Relaxed structures: Fm-3m Ag(111) on I41/a ZrGeO4(001)

10 cells of Ag(111) on 3 of ZrGeO4(001), with [1-21] along [100]; the film is strained by +1.2% and −2.6% in the plane and +0.7% along its normal. The learned potential PET-MAD placed the film on the substrate, for up to three pairs of terminations. DFT then relaxed up to 6 Å on each side of the interface, with the rest of the substrate held and the rest of the film rigid, and the same atoms of each slab alone.

The interface (Ag50Ge21O84Zr21), relaxed in r2SCAN+rVV10:
176
Lattice="4.8685 0 0 0 14.6057 0 0 0 43.2" pbc="T T F"
O 1.043 1.234 6.883
O 3.822 3.633 6.883
O 1.043 6.102 6.883
O 3.822 8.502 6.883
O 1.043 10.971 6.883
O 3.822 13.37 6.883
Ge 0 4.867 7.618
Ge 0 9.735 7.618
Ge 0 14.604 7.618
Zr 2.433 2.433 7.845
Zr 2.433 7.302 7.845
Zr 2.433 12.17 7.845
O 3.622 0.885 8.555
O 1.246 3.982 8.555
O 3.622 5.753 8.555
O 1.246 8.851 8.555
O 3.622 10.622 8.555
O 1.246 13.719 8.555
O 1.318 1.591 9.585
O 3.55 3.276 9.585
O 1.318 6.46 9.585
O 3.55 8.145 9.585
O 1.318 11.328 9.585
O 3.55 13.014 9.585
Ge 0 2.434 10.409
Zr 2.434 4.867 10.4
Ge 0 7.303 10.409
Zr 2.434 9.736 10.4
Ge 0 12.171 10.409
Zr 2.434 14.604 10.4
O 4.026 1.128 11.261
O 0.843 3.741 11.26
O 4.026 5.996 11.261
O 0.843 8.609 11.26
O 4.026 10.865 11.261
O 0.843 13.478 11.26
O 1.594 1.137 12.183
O 3.275 3.732 12.183
O 1.594 6.005 12.183
O 3.275 8.6 12.183
O 1.594 10.874 12.183
O 3.275 13.469 12.183
Zr 0 0 13.05
Ge 2.434 2.434 13.05
Zr 0 4.869 13.05
Ge 2.434 7.303 13.05
Zr 0 9.737 13.05
Ge 2.434 12.171 13.05
O 3.732 1.594 13.918
O 1.137 3.274 13.918
O 3.732 6.463 13.918
O 1.137 8.143 13.918
O 3.732 11.331 13.918
O 1.137 13.012 13.918
O 1.137 0.84 14.821
O 3.732 4.028 14.821
O 1.137 5.709 14.821
O 3.732 8.897 14.821
O 1.137 10.577 14.821
O 3.732 13.765 14.821
Ge 2.434 0 15.689
Zr 0 2.434 15.689
Ge 2.434 4.869 15.689
Zr 0 7.303 15.689
Ge 2.434 9.737 15.689
Zr 0 12.171 15.689
O 3.275 1.297 16.557
O 1.594 3.571 16.557
O 3.275 6.166 16.557
O 1.594 8.44 16.557
O 3.275 11.034 16.557
O 1.594 13.308 16.557
O 0.84 1.297 17.459
O 4.028 3.571 17.459
O 0.84 6.166 17.459
O 4.028 8.44 17.459
O 0.84 11.034 17.459
O 4.028 13.308 17.459
Ge 0 0 18.327
Zr 2.434 2.434 18.327
Ge 0 4.869 18.327
Zr 2.434 7.303 18.327
Ge 0 9.737 18.327
Zr 2.434 12.171 18.327
O 3.571 0.84 19.195
O 1.297 4.028 19.195
O 3.571 5.709 19.195
O 1.297 8.897 19.195
O 3.571 10.577 19.195
O 1.297 13.765 19.195
O 1.304 1.593 20.112
O 3.566 3.278 20.115
O 1.302 6.459 20.113
O 3.566 8.147 20.113
O 1.303 11.328 20.115
O 3.565 13.013 20.112
Zr 2.434 0 20.974
Ge 0.002 2.436 20.966
Zr 2.434 4.869 20.976
Ge 0 7.303 20.967
Zr 2.435 9.738 20.976
Ge 4.867 12.17 20.966
O 4.021 1.129 21.801
O 0.848 3.74 21.809
O 4.016 6 21.808
O 0.853 8.606 21.808
O 4.021 10.865 21.809
O 0.847 13.477 21.802
O 1.555 1.165 22.799
O 3.317 3.703 22.813
O 1.551 6.021 22.799
O 3.317 8.585 22.8
O 1.551 10.903 22.813
O 3.313 13.442 22.799
Zr 0 0 23.547
Zr 0 4.862 23.57
Zr 0 9.744 23.571
Ge 2.434 2.432 23.711
Ge 2.434 7.303 23.679
Ge 2.434 12.175 23.712
O 3.676 1.425 24.469
O 1.186 3.411 24.489
O 3.675 6.32 24.459
O 1.194 8.284 24.459
O 3.683 11.197 24.489
O 1.192 13.181 24.47
Ag 3.674 0.722 26.861
Ag 1.234 2.192 26.91
Ag 3.674 3.674 26.924
Ag 1.227 5.114 26.894
Ag 3.671 6.56 26.883
Ag 1.234 8.047 26.887
Ag 3.683 9.494 26.889
Ag 1.235 10.933 26.928
Ag 3.674 12.415 26.904
Ag 1.234 13.885 26.864
Ag 0.5 0.724 29.218
Ag 2.936 2.186 29.235
Ag 2.933 5.117 29.249
Ag 0.501 6.576 29.227
Ag 2.932 8.024 29.217
Ag 0.507 12.415 29.246
Ag 2.937 13.873 29.215
Ag 0.503 3.646 29.26
Ag 0.497 9.485 29.252
Ag 2.938 10.956 29.252
Ag 2.177 0.728 31.597
Ag 4.612 2.188 31.597
Ag 2.177 3.649 31.597
Ag 4.612 5.109 31.597
Ag 2.177 6.57 31.597
Ag 4.612 8.03 31.597
Ag 2.177 9.491 31.597
Ag 4.612 10.952 31.597
Ag 2.177 12.412 31.597
Ag 4.612 13.873 31.597
Ag 3.845 0.728 33.955
Ag 1.41 2.188 33.955
Ag 3.845 3.649 33.955
Ag 1.41 5.109 33.955
Ag 3.845 6.57 33.955
Ag 1.41 8.031 33.955
Ag 3.845 9.491 33.955
Ag 1.41 10.952 33.955
Ag 3.845 12.412 33.955
Ag 1.41 13.873 33.955
Ag 0.634 0.728 36.337
Ag 3.068 2.188 36.337
Ag 0.634 3.649 36.337
Ag 3.068 5.109 36.337
Ag 0.634 6.57 36.337
Ag 3.068 8.031 36.337
Ag 0.634 9.491 36.337
Ag 3.068 10.952 36.337
Ag 0.634 12.412 36.337
Ag 3.068 13.873 36.337

The strained slab of Fm-3m Ag(111) alone (Ag50), relaxed in r2SCAN+rVV10:
50
Lattice="4.8685 0 0 0 14.6057 0 0 0 23.04" pbc="T T F"
Ag 3.702 0.735 6.782
Ag 1.269 2.194 6.783
Ag 3.705 3.655 6.784
Ag 1.269 5.119 6.786
Ag 3.702 6.575 6.778
Ag 1.267 8.034 6.786
Ag 3.7 9.495 6.781
Ag 1.266 10.958 6.782
Ag 3.699 12.419 6.785
Ag 1.266 13.876 6.784
Ag 0.498 0.733 9.162
Ag 2.933 2.192 9.161
Ag 0.497 3.655 9.162
Ag 2.929 5.114 9.161
Ag 0.495 6.574 9.162
Ag 2.929 8.033 9.162
Ag 0.496 9.496 9.162
Ag 2.93 10.953 9.162
Ag 0.498 12.416 9.162
Ag 2.933 13.878 9.162
Ag 2.171 0.731 11.522
Ag 4.605 2.192 11.522
Ag 2.171 3.652 11.522
Ag 4.605 5.113 11.522
Ag 2.171 6.574 11.522
Ag 4.605 8.034 11.522
Ag 2.171 9.495 11.522
Ag 4.605 10.955 11.522
Ag 2.171 12.416 11.522
Ag 4.605 13.876 11.522
Ag 3.838 0.731 13.88
Ag 1.404 2.192 13.88
Ag 3.838 3.652 13.88
Ag 1.404 5.113 13.88
Ag 3.838 6.574 13.88
Ag 1.404 8.034 13.88
Ag 3.838 9.495 13.88
Ag 1.404 10.955 13.88
Ag 3.838 12.416 13.88
Ag 1.404 13.876 13.88
Ag 0.628 0.731 16.262
Ag 3.062 2.192 16.262
Ag 0.628 3.652 16.262
Ag 3.062 5.113 16.262
Ag 0.628 6.574 16.262
Ag 3.062 8.034 16.262
Ag 0.628 9.495 16.262
Ag 3.062 10.955 16.262
Ag 0.628 12.416 16.262
Ag 3.062 13.876 16.262
